Relaxed surfaces of CuZn7Ta16O48 (C2/m)

Miller indices refer to the conventional cell with roughly a = 13.4 Å, b = 13.3 Å, c = 9.2 Å, beta = 89.8°. A slab's termination, or an adsorbate's site, needn't be the most stable one. Unless it was free, the lattice is the bulk crystal's, which may come from another functional.

A (110) slab (2 Cu, 96 O, 32 Ta and 14 Zn atoms, net moment 2 μB), relaxed in r2SCAN with the first 84 atoms held:
144
Lattice="9.1879 0 0 0.0384 9.4755 0 0 0 33.4805" pbc="T T F"
O 0.038 1.473 11.719
O 0.049 6.216 11.712
O 3.008 1.394 11.771
O 6.257 1.421 11.798
O 6.267 6.113 11.755
O 3.012 6.184 11.815
O 1.688 3.777 12.221
O 7.623 3.778 12.213
O 7.548 8.464 12.166
O 4.638 3.851 12.288
O 1.6 8.568 12.27
O 4.666 8.588 12.289
Ta 6.218 9.447 13.148
Cu 0.038 0.008 13.185
Ta 3.085 0.046 13.222
Zn 0.058 4.746 13.185
Ta 3.107 4.734 13.188
Ta 6.196 4.758 13.182
O 4.637 0.905 14.08
O 7.704 0.925 14.1
O 4.665 5.642 14.082
O 7.616 5.716 14.148
O 1.755 1.028 14.203
O 1.68 5.715 14.156
O 6.291 3.308 14.554
O 3.037 3.38 14.615
O 3.046 8.071 14.572
O 6.296 8.098 14.599
O 0.066 3.276 14.658
O 0.077 8.019 14.651
Ta 7.706 2.338 15.512
Zn 4.653 2.376 15.55
Ta 1.62 7.114 15.543
Ta 1.6 2.422 15.596
Zn 4.671 7.115 15.556
Ta 7.722 7.128 15.557
O 0.077 6.225 16.446
O 6.291 1.381 16.483
O 0.066 1.484 16.451
O 6.299 6.15 16.521
O 3.042 6.151 16.522
O 3.037 1.441 16.555
O 7.622 3.752 16.926
O 1.684 3.81 16.983
O 4.663 3.853 17.026
O 1.726 8.524 16.954
O 7.662 8.516 16.955
O 4.676 8.591 17.028
Zn 0.058 0.013 17.923
Ta 3.107 0.016 17.91
Ta 6.196 0.01 17.935
Ta 6.214 4.711 17.883
Zn 0.077 4.75 17.923
Ta 3.127 4.79 17.962
O 4.665 0.91 18.817
O 4.679 5.648 18.819
O 1.68 0.985 18.89
O 7.616 0.977 18.891
O 1.72 5.748 18.92
O 7.658 5.691 18.862
O 3.042 3.351 19.324
O 6.299 3.35 19.323
O 6.305 8.059 19.29
O 0.077 3.275 19.399
O 0.088 8.017 19.394
O 3.051 8.12 19.362
Ta 7.741 7.079 20.249
Ta 1.62 2.372 20.289
Zn 4.671 2.386 20.289
Ta 7.722 2.387 20.303
Zn 4.688 7.125 20.295
Ta 1.635 7.163 20.333
O 3.046 1.403 21.247
O 0.077 1.481 21.195
O 6.305 6.121 21.23
O 0.088 6.225 21.188
O 6.296 1.429 21.273
O 3.051 6.193 21.291
O 7.586 8.473 21.642
O 1.726 3.785 21.697
O 7.662 3.786 21.689
O 1.638 8.576 21.745
O 4.676 3.859 21.764
O 4.704 8.596 21.765
O 7.467 4.046 7.383
O 1.749 4.141 7.405
O 1.798 8.82 7.411
O 7.513 8.853 7.37
O 4.607 4.12 7.519
O 4.645 8.863 7.518
Zn 0.017 3.912 7.944
Zn 0.054 8.659 7.937
Ta 6.157 4.666 8.529
Ta 6.195 9.428 8.531
Ta 3.078 4.708 8.557
Ta 3.115 9.431 8.554
O 4.624 1.162 9.22
O 4.633 5.898 9.221
O 7.429 5.986 9.246
O 1.84 1.293 9.275
O 7.405 1.258 9.306
O 1.861 6.037 9.332
O 0.038 3.279 9.902
O 0.042 8.019 9.896
O 6.241 8.205 9.916
O 3.029 3.502 9.959
O 6.224 3.489 9.956
O 3.043 8.266 9.998
Zn 4.633 2.323 10.831
Ta 1.568 2.353 10.817
Ta 7.695 2.354 10.824
Zn 4.645 7.061 10.833
Ta 7.709 7.062 10.772
Ta 1.582 7.127 10.852
Cu 0.073 0.024 22.649
Ta 6.26 9.455 22.627
Ta 3.138 0.025 22.677
Zn 0.087 4.708 22.657
Ta 3.146 4.74 22.662
Ta 6.212 4.74 22.66
O 7.739 1.108 23.484
O 1.669 5.885 23.515
O 7.674 5.885 23.519
O 4.67 0.926 23.569
O 1.791 1.221 23.577
O 4.698 5.669 23.569
O 0.099 8.292 24.144
O 6.517 3.62 24.155
O 2.895 3.725 24.23
O 2.896 8.398 24.194
O 6.5 8.44 24.217
O 0.105 3.562 24.283
Ta 7.779 2.308 24.906
Ta 1.638 7.1 24.91
Ta 7.721 7.105 24.913
Ta 1.677 2.384 24.993
Zn 4.719 1.568 25.508
Zn 4.674 6.262 25.535
O 0.119 1.752 25.955
O 6.419 6.451 26.048
O 0.084 6.659 25.973
O 6.462 1.722 26.059
O 3.008 1.805 26.135
O 2.933 6.45 26.058

A (001) slab (2 Cu, 96 O, 32 Ta and 14 Zn atoms, net moment 2 μB), relaxed in r2SCAN:
144
Lattice="9.4756 0 0 -0.0086 9.4756 0 0 0 33.2884" pbc="T T F"
O 3.846 1.01 7.591
O 8.52 1.043 7.619
O 1.003 3.659 7.627
O 5.659 3.691 7.594
Zn 2.429 2.333 7.681
Zn 7.085 2.367 7.676
Ta 9.312 0.192 9.044
O 1.269 6.131 9.038
O 6.088 6.088 9.027
O 8.233 8.059 9.02
Ta 4.568 0.162 9.067
O 8.042 3.408 9.134
Ta 0.201 4.511 9.051
Ta 4.929 4.548 9.057
O 3.36 8.119 9.052
O 1.48 1.282 9.15
O 6.159 1.366 9.173
O 3.335 3.348 9.185
O 3.726 5.696 10.301
Ta 2.328 7.104 10.307
Ta 7.164 7.078 10.279
O 5.762 8.489 10.288
O 8.498 5.659 10.369
O 8.526 1.022 10.477
O 0.964 3.701 10.53
O 0.967 8.526 10.499
O 3.82 0.959 10.562
Ta 7.102 2.371 10.647
O 5.695 3.759 10.553
Ta 2.398 2.332 10.662
Zn 4.621 4.9 12.014
O 1.497 6.175 12.002
O 6.222 6.198 11.978
O 3.321 7.94 11.995
O 8.034 7.961 11.979
Zn 4.894 9.269 12.033
O 1.511 1.416 12.098
O 6.25 1.417 12.073
O 3.295 3.249 12.084
O 8.035 3.248 12.087
Zn 9.398 4.848 12.056
Cu 0.076 9.357 12.067
Ta 7.139 7.062 13.448
Ta 2.428 7.057 13.46
O 8.605 0.868 13.586
O 3.825 0.927 13.695
Ta 2.405 2.32 13.721
Ta 7.18 2.303 13.707
O 1.008 3.724 13.672
O 5.77 3.684 13.71
O 3.806 5.644 13.673
O 8.531 5.666 13.692
O 5.76 8.459 13.664
O 1.065 8.427 13.751
O 6.232 1.303 15.039
O 8.164 3.252 15.038
O 1.47 6.08 15.002
O 6.18 6.103 14.98
O 3.408 7.991 14.999
O 8.101 8.021 14.988
O 1.432 1.355 15.053
O 3.383 3.298 15.052
Ta 0.118 4.722 15.103
Ta 4.855 4.699 15.099
Ta 0.003 9.365 15.099
Ta 4.723 9.396 15.101
O 3.9 0.842 16.637
O 8.638 0.839 16.645
O 0.957 3.796 16.649
O 5.688 3.789 16.642
O 3.891 5.575 16.647
O 8.622 5.568 16.639
Zn 7.15 7.046 16.567
Zn 2.422 7.055 16.577
O 0.941 8.525 16.643
Zn 2.429 2.318 16.722
Zn 7.157 2.309 16.711
O 5.679 8.522 16.652
Ta 9.461 4.641 18.186
Ta 4.724 4.665 18.19
O 6.196 6.066 18.236
O 8.147 8.009 18.235
O 3.347 8.06 18.249
Ta 4.848 9.443 18.188
Ta 0.091 9.475 18.19
O 1.478 1.342 18.301
O 6.171 1.373 18.29
O 3.399 3.261 18.308
O 8.109 3.284 18.286
O 1.415 6.112 18.25
O 8.514 0.937 19.538
O 3.819 0.905 19.624
O 1.047 3.698 19.597
O 5.773 3.72 19.615
O 8.571 5.64 19.616
O 3.809 5.68 19.578
Ta 7.174 7.044 19.567
Ta 2.399 7.061 19.581
O 5.754 8.437 19.594
O 0.974 8.495 19.702
Ta 2.44 2.302 19.84
Ta 7.151 2.307 19.828
Cu 0.027 0.007 21.222
Zn 0.181 4.516 21.232
O 1.544 6.116 21.202
O 6.284 6.115 21.205
O 3.329 7.947 21.216
O 8.068 7.948 21.19
Zn 4.685 0.095 21.255
O 1.545 1.403 21.309
O 6.258 1.424 21.293
O 3.357 3.166 21.31
O 8.082 3.189 21.286
Zn 4.957 4.464 21.274
Ta 2.477 6.993 22.642
Ta 7.181 7.031 22.626
O 3.883 5.605 22.735
O 5.759 8.405 22.727
O 8.612 0.838 22.789
O 8.615 5.663 22.758
O 1.053 8.342 22.811
O 1.08 3.705 22.92
O 3.817 0.875 23
Ta 2.415 2.286 23.009
Ta 7.251 2.26 22.981
O 5.852 3.667 22.987
O 6.243 6.016 24.103
O 3.419 7.998 24.116
O 8.099 8.082 24.138
O 6.219 1.245 24.237
Ta 4.65 4.816 24.231
Ta 9.378 4.853 24.238
O 1.537 5.956 24.154
Ta 0.267 9.172 24.244
Ta 5.011 9.201 24.222
O 1.346 1.305 24.268
O 8.31 3.233 24.251
O 3.491 3.276 24.262
Zn 2.494 6.997 25.613
Zn 7.15 7.031 25.607
O 3.92 5.673 25.694
O 8.576 5.705 25.661
O 1.059 8.321 25.669
O 5.733 8.354 25.698

A (110) slab (2 Cu, 96 O, 32 Ta and 14 Zn atoms, net moment 2 μB), relaxed in r2SCAN with the first 84 atoms held:
144
Lattice="9.1879 0 0 0.0384 9.4755 0 0 0 33.5003" pbc="T T F"
O 4.665 0.91 11.713
O 4.679 5.648 11.715
O 1.68 0.985 11.786
O 7.616 0.977 11.787
O 1.72 5.748 11.815
O 7.658 5.691 11.758
O 3.042 3.351 12.22
O 6.299 3.35 12.219
O 6.305 8.059 12.186
O 0.077 3.275 12.295
O 0.088 8.017 12.29
O 3.051 8.12 12.258
Ta 7.741 7.079 13.145
Ta 1.62 2.372 13.184
Zn 4.671 2.386 13.185
Ta 7.722 2.387 13.198
Zn 4.688 7.125 13.191
Ta 1.635 7.163 13.228
O 3.046 1.403 14.142
O 0.077 1.481 14.09
O 6.305 6.121 14.126
O 0.088 6.225 14.083
O 6.296 1.429 14.169
O 3.051 6.193 14.187
O 7.586 8.473 14.538
O 1.726 3.785 14.593
O 7.662 3.786 14.585
O 1.638 8.576 14.641
O 4.676 3.859 14.659
O 4.704 8.596 14.661
Ta 6.256 9.455 15.519
Cu 0.077 0.017 15.556
Ta 3.124 0.054 15.593
Ta 3.146 4.742 15.559
Zn 0.096 4.755 15.556
Ta 6.234 4.767 15.553
O 4.676 0.913 16.452
O 7.742 0.933 16.471
O 1.718 5.723 16.528
O 4.704 5.65 16.453
O 7.654 5.724 16.52
O 1.794 1.036 16.575
O 6.329 3.316 16.926
O 3.085 8.08 16.943
O 0.105 3.284 17.029
O 3.075 3.388 16.986
O 0.115 8.028 17.022
O 6.334 8.106 16.97
Ta 7.745 2.347 17.884
Zn 4.692 2.384 17.921
Ta 1.658 7.123 17.914
Zn 4.709 7.123 17.927
Ta 7.76 7.137 17.928
Ta 1.639 2.43 17.968
O 0.105 1.493 18.822
O 0.115 6.234 18.817
O 3.075 1.45 18.926
O 6.329 1.389 18.855
O 3.081 6.159 18.893
O 6.338 6.158 18.892
O 7.66 3.761 19.297
O 1.765 8.532 19.325
O 7.7 8.524 19.326
O 1.722 3.818 19.354
O 4.701 3.862 19.397
O 4.715 8.599 19.399
Zn 0.096 0.021 20.294
Ta 3.146 0.024 20.282
Ta 6.234 0.018 20.306
Ta 6.253 4.719 20.255
Zn 0.115 4.759 20.294
Ta 3.166 4.798 20.333
O 4.704 0.919 21.189
O 4.717 5.656 21.19
O 7.697 5.699 21.233
O 1.718 0.993 21.261
O 7.654 0.985 21.263
O 1.758 5.757 21.291
O 3.081 3.359 21.695
O 6.338 3.358 21.695
O 3.089 8.128 21.733
O 6.344 8.068 21.662
O 0.115 3.284 21.77
O 0.126 8.025 21.766
O 2.914 3.034 7.396
O 6.385 3.03 7.393
O 2.954 7.767 7.397
O 6.426 7.769 7.391
O 0.06 3.003 7.519
O 0.096 7.74 7.52
Zn 4.65 3.208 7.942
Zn 4.691 7.945 7.941
Ta 7.706 2.421 8.533
Ta 1.635 7.176 8.547
Ta 7.743 7.169 8.541
Ta 1.597 2.451 8.554
O 0.069 1.226 9.221
O 0.093 5.963 9.22
O 2.845 1.13 9.304
O 6.47 1.091 9.276
O 2.866 5.848 9.295
O 6.493 5.848 9.288
O 7.657 3.61 9.949
O 4.66 3.843 9.902
O 4.68 8.581 9.902
O 1.661 3.644 9.97
O 1.702 8.369 9.964
O 7.698 8.361 9.955
Ta 3.129 0.035 10.814
Ta 6.194 0.025 10.82
Zn 0.061 0.07 10.834
Ta 6.189 4.746 10.795
Zn 0.084 4.802 10.832
Ta 3.125 4.79 10.843
Zn 4.706 2.468 22.631
Ta 7.791 7.101 22.621
Ta 1.624 2.388 22.685
Ta 7.788 2.393 22.691
Ta 1.651 7.17 22.667
Zn 4.722 7.211 22.663
O 0.109 1.455 23.507
O 3.09 1.282 23.581
O 6.31 1.286 23.575
O 3.109 6.105 23.585
O 6.318 6.079 23.555
O 0.121 6.202 23.563
O 7.675 8.319 24.126
O 1.924 3.541 24.17
O 7.491 3.529 24.179
O 4.706 3.646 24.23
O 1.733 8.343 24.193
O 4.725 8.341 24.33
Ta 3.165 4.833 24.943
Ta 6.248 4.832 24.939
Ta 3.153 0.108 25.013
Ta 6.254 0.087 24.986
Cu 0.147 9.249 25.142
Zn 0.118 5.497 25.547
O 4.707 0.739 25.97
O 4.711 5.365 25.982
O 1.709 0.449 26.076
O 7.699 0.414 26.053
O 1.854 5.413 26.108
O 7.565 5.423 26.092

A (010) slab (2 Cu, 96 O, 32 Ta and 14 Zn atoms, net moment 2 μB), relaxed in r2SCAN with the first 60 atoms held:
144
Lattice="9.1879 0 0 0.0769 13.4064 0 0 0 27.6859" pbc="T T F"
Zn 0 0 12.168
Ta 3.051 0.056 12.168
O 4.602 1.268 12.168
O 7.581 1.329 12.168
O 1.643 1.411 12.168
Ta 7.664 3.291 12.168
Ta 1.559 3.41 12.168
Zn 4.611 3.357 12.168
O 7.509 5.262 12.168
O 1.561 5.408 12.168
O 4.627 5.436 12.168
Cu 0.038 6.703 12.168
Ta 6.179 6.65 12.168
Ta 3.085 6.756 12.168
O 4.637 7.97 12.168
O 7.704 7.998 12.168
O 1.755 8.144 12.168
Zn 4.653 10.049 12.168
Ta 7.706 9.996 12.168
Ta 1.6 10.115 12.168
O 7.622 11.996 12.168
O 1.684 12.077 12.168
O 4.663 12.138 12.168
Ta 6.214 13.351 12.168
O 9.199 3.351 13.435
O 0.066 10.056 13.435
O 6.228 3.307 13.539
O 2.974 3.401 13.531
O 6.291 10.005 13.531
O 3.037 10.099 13.539
O 2.965 0.001 14.148
O 6.222 -0.001 14.148
O 3.008 6.684 14.147
O 6.257 6.722 14.147
O 0.038 6.703 14.24
O 0 0 14.255
Zn 4.594 0 15.513
Ta 7.645 0.01 15.522
O 1.649 1.985 15.52
O 7.585 1.98 15.513
O 4.599 2.084 15.515
Ta 3.069 3.345 15.527
Zn 0.019 3.352 15.516
Ta 6.157 3.358 15.505
O 4.627 4.619 15.518
O 1.641 4.723 15.519
O 7.577 4.719 15.512
Ta 1.581 6.693 15.51
Zn 4.632 6.703 15.519
Ta 7.684 6.713 15.51
O 1.688 8.688 15.512
O 7.623 8.683 15.519
O 4.638 8.787 15.518
Ta 3.107 10.048 15.505
Zn 0.058 10.055 15.516
Ta 6.196 10.061 15.527
O 4.665 11.322 15.515
O 1.68 11.427 15.513
O 7.616 11.422 15.52
Ta 1.62 13.396 15.522
O 2.841 0 7.37
O 6.347 0 7.37
O 2.906 6.705 7.409
O 6.359 6.701 7.409
O 0 0 7.578
O 0.038 6.703 7.614
Zn 4.594 0 7.796
Zn 4.632 6.703 8.052
O 4.598 2.149 8.51
O 4.666 11.258 8.51
O 1.657 2.079 8.639
O 7.559 2.063 8.622
O 1.663 4.639 8.617
O 4.617 4.594 8.599
O 7.56 4.627 8.65
O 1.704 8.779 8.65
O 4.648 8.813 8.599
O 7.602 8.768 8.617
O 1.706 11.343 8.622
O 7.608 11.327 8.639
Ta 1.563 0.014 8.7
Ta 1.617 6.718 8.708
Ta 7.647 6.688 8.708
Ta 7.701 13.393 8.7
Ta 6.153 3.331 8.929
Zn 9.203 3.349 8.902
Ta 3.064 3.371 8.927
Ta 6.201 10.035 8.927
Zn 0.062 10.058 8.902
Ta 3.112 10.075 8.929
O 0 0 10.095
O 0.038 6.703 10.145
O 2.835 0.002 10.244
O 2.897 6.673 10.242
O 6.368 6.733 10.242
O 6.43 13.404 10.244
O 6.162 3.299 10.774
O 3.042 3.385 10.781
O 6.223 10.021 10.781
O 3.103 10.108 10.774
O 9.201 3.35 10.896
O 0.064 10.057 10.896
O 0 0 16.761
O 0.038 6.703 16.784
O 6.146 0.013 16.914
O 3.069 6.691 16.909
O 6.196 6.715 16.909
O 3.119 13.394 16.914
O 6.37 3.323 17.441
O 2.861 3.367 17.444
O 6.404 10.04 17.444
O 2.895 10.084 17.441
O 0.021 3.364 17.585
O 9.244 10.042 17.585
Ta 6.149 0.023 18.759
Zn 0.038 6.703 18.781
Ta 3.089 6.68 18.759
Ta 6.176 6.726 18.759
Ta 3.116 13.384 18.759
Cu 0 0 18.937
Ta 1.569 3.344 18.989
Ta 7.643 3.361 18.975
Ta 1.622 10.045 18.975
Ta 7.696 10.062 18.989
O 4.591 1.219 19.129
O 1.627 1.269 19.056
O 7.603 1.256 19.057
O 1.661 5.427 19.064
O 7.557 5.413 19.059
O 4.635 5.479 19.133
O 4.63 7.927 19.133
O 1.708 7.993 19.059
O 7.604 7.979 19.064
O 7.637 12.137 19.056
O 1.662 12.15 19.057
O 4.674 12.188 19.129
Zn 4.612 3.333 19.764
Zn 4.653 10.073 19.764
O 9.203 3.356 20.11
O 0.061 10.051 20.11
O 2.87 3.341 20.29
O 6.354 3.304 20.288
O 2.911 10.102 20.288
O 6.395 10.066 20.29

A (100) slab (2 Cu, 96 O, 32 Ta and 14 Zn atoms, net moment 2 μB), relaxed in r2SCAN with the first 60 atoms held:
144
Lattice="9.1879 0 0 0 13.3945 0 0 0 27.7678" pbc="T T F"
Ta 6.176 0 12.118
Ta 6.179 6.697 12.121
Zn 0.038 0 12.173
Ta 3.089 0 12.229
O 3.004 1.981 12.174
O 6.261 1.981 12.173
O 0.038 2.087 12.173
Zn 4.632 3.346 12.173
Ta 1.581 3.354 12.163
Ta 7.684 3.354 12.183
O 0.038 4.625 12.173
O 3.008 4.718 12.155
O 6.257 4.718 12.192
Cu 0.038 6.697 12.173
Ta 3.085 6.697 12.226
O 3.008 8.677 12.155
O 6.257 8.677 12.192
O 0.038 8.769 12.173
Ta 1.581 10.04 12.163
Zn 4.632 10.049 12.173
Ta 7.684 10.04 12.183
O 0.038 11.307 12.173
O 3.004 11.414 12.174
O 6.261 11.414 12.173
O 4.64 0 13.442
O 4.637 6.697 13.44
O 7.62 0 13.503
O 7.704 6.697 13.468
O 1.681 0 13.584
O 1.755 6.697 13.615
O 7.623 3.346 14.153
O 1.688 3.352 14.158
O 1.688 10.042 14.158
O 7.623 10.049 14.153
O 4.638 3.347 14.258
O 4.638 10.047 14.258
Zn 4.65 0 15.53
Ta 7.703 0 15.465
O 0.049 1.268 15.524
O 6.267 1.371 15.481
Zn 0.058 3.349 15.525
Ta 6.196 3.338 15.531
Ta 3.107 3.359 15.519
O 6.291 5.334 15.475
O 0.066 5.43 15.526
Zn 4.653 6.697 15.52
Ta 7.706 6.697 15.467
O 0.066 7.965 15.526
O 6.291 8.061 15.475
Zn 0.058 10.046 15.525
Ta 3.107 10.035 15.519
Ta 6.196 10.057 15.531
O 6.267 12.023 15.481
O 0.049 12.127 15.524
Ta 1.597 0 15.583
O 3.012 1.363 15.574
O 3.037 5.326 15.569
Ta 1.6 6.697 15.585
O 3.037 8.068 15.569
O 3.012 12.031 15.574
O 1.783 3.349 7.384
O 7.483 3.336 7.39
O 1.783 10.045 7.384
O 7.483 10.059 7.39
O 4.623 3.338 7.582
O 4.623 10.056 7.582
Zn 0.04 3.355 7.89
Zn 0.04 10.039 7.89
O 0.039 1.223 8.562
O 2.982 1.28 8.649
O 6.27 1.277 8.633
O 6.246 5.412 8.58
O 0.029 5.473 8.555
O 0.029 7.921 8.555
O 6.246 7.982 8.58
O 2.982 12.115 8.649
O 6.27 12.117 8.633
O 0.039 12.171 8.562
Ta 6.192 3.349 8.703
Ta 3.066 3.355 8.701
O 2.964 5.419 8.67
O 2.964 7.975 8.67
Ta 3.066 10.04 8.701
Ta 6.192 10.045 8.703
Zn 4.623 0 8.903
Ta 7.684 0 8.912
Zn 4.607 6.697 8.908
Ta 7.648 6.697 8.869
Ta 1.582 0 8.96
Ta 1.549 6.697 8.982
O 4.63 3.349 10.104
O 4.63 10.046 10.104
O 1.779 3.336 10.252
O 7.458 3.361 10.255
O 7.458 10.034 10.255
O 1.779 10.059 10.252
O 7.579 6.697 10.702
O 1.599 0 10.811
O 7.67 0 10.768
O 1.548 6.697 10.837
O 4.629 0 10.906
O 4.642 6.697 10.902
O 4.667 3.336 16.797
O 4.667 10.058 16.797
O 1.626 3.381 16.919
O 7.674 3.368 16.912
O 1.626 10.013 16.919
O 7.674 10.026 16.912
O 7.528 0 17.419
O 7.492 6.697 17.407
O 1.662 0 17.548
O 1.814 6.697 17.492
O 4.674 0 17.629
O 4.664 6.697 17.594
Ta 1.616 3.349 18.768
Ta 7.716 3.338 18.768
Zn 4.666 3.367 18.793
Ta 1.616 10.046 18.768
Zn 4.666 10.027 18.793
Ta 7.716 10.056 18.768
Cu 0.112 0 18.891
O 0.074 2.099 18.913
O 0.074 11.296 18.913
Ta 6.248 0 19.013
O 6.31 4.634 19.037
Ta 3.127 6.697 19.021
Ta 6.253 6.697 18.952
O 6.31 8.761 19.037
Ta 3.105 0 19.106
O 3.02 2.068 19.092
O 6.308 2.071 19.112
O 3.033 4.633 19.055
O 3.033 8.761 19.055
O 3.02 11.326 19.092
O 6.308 11.323 19.112
O 0.07 4.507 19.291
O 0.07 8.888 19.291
O 7.781 0 20.024
Zn 0.095 6.697 20.023
O 4.694 6.697 20.109
O 1.663 0 20.19
O 4.693 0 20.182
O 7.515 6.697 20.302
O 1.855 6.697 20.362
